Relaxed crystal structures

WSCl4 (P-1), relaxed in r2SCAN+D4:
{"group": "P-1", "cell": {"a": 6.102, "b": 6.965, "c": 8.242, "alpha": 75.99, "beta": 68.71, "gamma": 85.72}, "sites": [["W", "2i", 0.1394, 0.2589, 0.2826], ["S", "2i", 0.3097, 0.5324, 0.2038], ["Cl", "2i", 0.0792, 0.2322, 0.0311], ["Cl", "2i", 0.1216, 0.1579, 0.579], ["Cl", "2i", 0.2471, 0.6562, 0.6046], ["Cl", "2i", 0.4478, 0.0483, 0.215]]}

CuAuCl4 (C2/c), relaxed in r2SCAN+D4:
{"group": "C2/c", "cell": {"a": 12.306, "b": 3.776, "c": 11.066, "beta": 98.34}, "sites": [["Cu", "4e", 0, 0.4425, 0.25], ["Au", "4c", 0.25, 0.25, 0], ["Cl", "8f", 0.1519, 0.4941, 0.1466], ["Cl", "8f", 0.4157, 0.4361, 0.1186]]}

CuAuCl4 (C2/c), relaxed in r2SCAN+D4:
{"group": "C2/c", "cell": {"a": 12.668, "b": 7.36, "c": 6.006, "beta": 72.63}, "sites": [["Cu", "4e", 0, 0.6349, 0.25], ["Au", "4c", 0.25, 0.25, 0], ["Cl", "8f", 0.1174, 0.3912, 0.3186], ["Cl", "8f", 0.3872, 0.3564, 0.1557]]}

AgAuCl4 (C2/c), relaxed in r2SCAN+D4:
{"group": "C2/c", "cell": {"a": 13.228, "b": 7.432, "c": 6.269, "beta": 71.42}, "sites": [["Ag", "4e", 0, 0.6607, 0.25], ["Au", "4c", 0.25, 0.25, 0], ["Cl", "8f", 0.1276, 0.3884, 0.3081], ["Cl", "8f", 0.3855, 0.3832, 0.103]]}

CuScCl4 (Cmcm), relaxed in r2SCAN+D4:
{"group": "Cmcm", "cell": {"a": 7.116, "b": 9.946, "c": 7.552}, "sites": [["Sc", "4a", 0, 0, 0], ["Cu", "4c", 0, 0.3433, 0.25], ["Cl", "8f", 0, 0.2435, -0.0123], ["Cl", "8g", 0.2581, 0.5021, 0.25]]}

CuScCl4 (Pc), relaxed in r2SCAN+D4:
{"group": "Pc", "cell": {"a": 6.082, "b": 7.289, "c": 6.318, "beta": 96.62}, "sites": [["Sc", "2a", 0, 0.1436, 0.25], ["Cu", "2a", 0.4208, 0.3669, 0.1308], ["Cl", "2a", 0.2413, 0.1125, 0.9515], ["Cl", "2a", 0.7827, 0.8885, 0.0558], ["Cl", "2a", 0.2668, 0.3672, 0.4356], ["Cl", "2a", 0.7724, 0.3775, 0.0707]]}

AgScCl4 (P2/c), relaxed in r2SCAN+D4:
{"group": "P2/c", "cell": {"a": 6.069, "b": 7.409, "c": 6.413, "beta": 93.71}, "sites": [["Sc", "2e", 0, 0.1464, 0.25], ["Ag", "2f", 0.5, 0.65, 0.25], ["Cl", "4g", 0.2278, 0.1046, 0.94], ["Cl", "4g", 0.2464, 0.3702, 0.4065]]}

ScGaCl4 (P2/c), relaxed in r2SCAN+D4:
{"group": "P2/c", "cell": {"a": 6.812, "b": 7.103, "c": 6.745, "beta": 98.86}, "sites": [["Sc", "2e", 0, 0.153, 0.25], ["Ga", "2f", 0.5, 0.6953, 0.25], ["Cl", "4g", 0.2067, 0.0929, 0.9736], ["Cl", "4g", 0.2352, 0.3904, 0.384]]}

GaCl (Cmcm), relaxed in r2SCAN+D4:
{"group": "Cmcm", "cell": {"a": 4.221, "b": 11.034, "c": 4.112}, "sites": [["Ga", "4c", 0, 0.391, 0.25], ["Cl", "4c", 0, 0.1552, 0.25]]}

YCuCl4 (I41/a), relaxed in r2SCAN+D4:
{"group": "I4_1/a", "origin": 2, "cell": {"a": 6.325, "c": 13.088}, "sites": [["Cu", "4a", 0, 0.25, 0.125], ["Y", "4b", 0, 0.25, 0.625], ["Cl", "16f", 0.1673, 0.9697, 0.2043]]}

CuSbCl4 (I41/a), relaxed in r2SCAN+D4:
{"group": "I4_1/a", "origin": 2, "cell": {"a": 6.328, "c": 13.333}, "sites": [["Cu", "4a", 0, 0.25, 0.125], ["Sb", "4b", 0, 0.25, 0.625], ["Cl", "16f", 0.1671, 0.0239, 0.7955]]}

CuScCl4 (P2/c), relaxed in r2SCAN+D4:
{"group": "P2/c", "cell": {"a": 6.058, "b": 7.392, "c": 6.321, "beta": 102.74}, "sites": [["Sc", "2e", 0, 0.1324, 0.25], ["Cu", "2f", 0.5, 0.5082, 0.25], ["Cl", "4g", 0.2304, 0.1122, 0.9714], ["Cl", "4g", 0.2598, 0.3699, 0.4406]]}

CuScCl4 (I41/a), relaxed in r2SCAN+D4:
{"group": "I4_1/a", "origin": 2, "cell": {"a": 6.127, "c": 12.899}, "sites": [["Cu", "4a", 0, 0.25, 0.125], ["Sc", "4b", 0, 0.25, 0.625], ["Cl", "16f", 0.1828, 0.9645, 0.2]]}
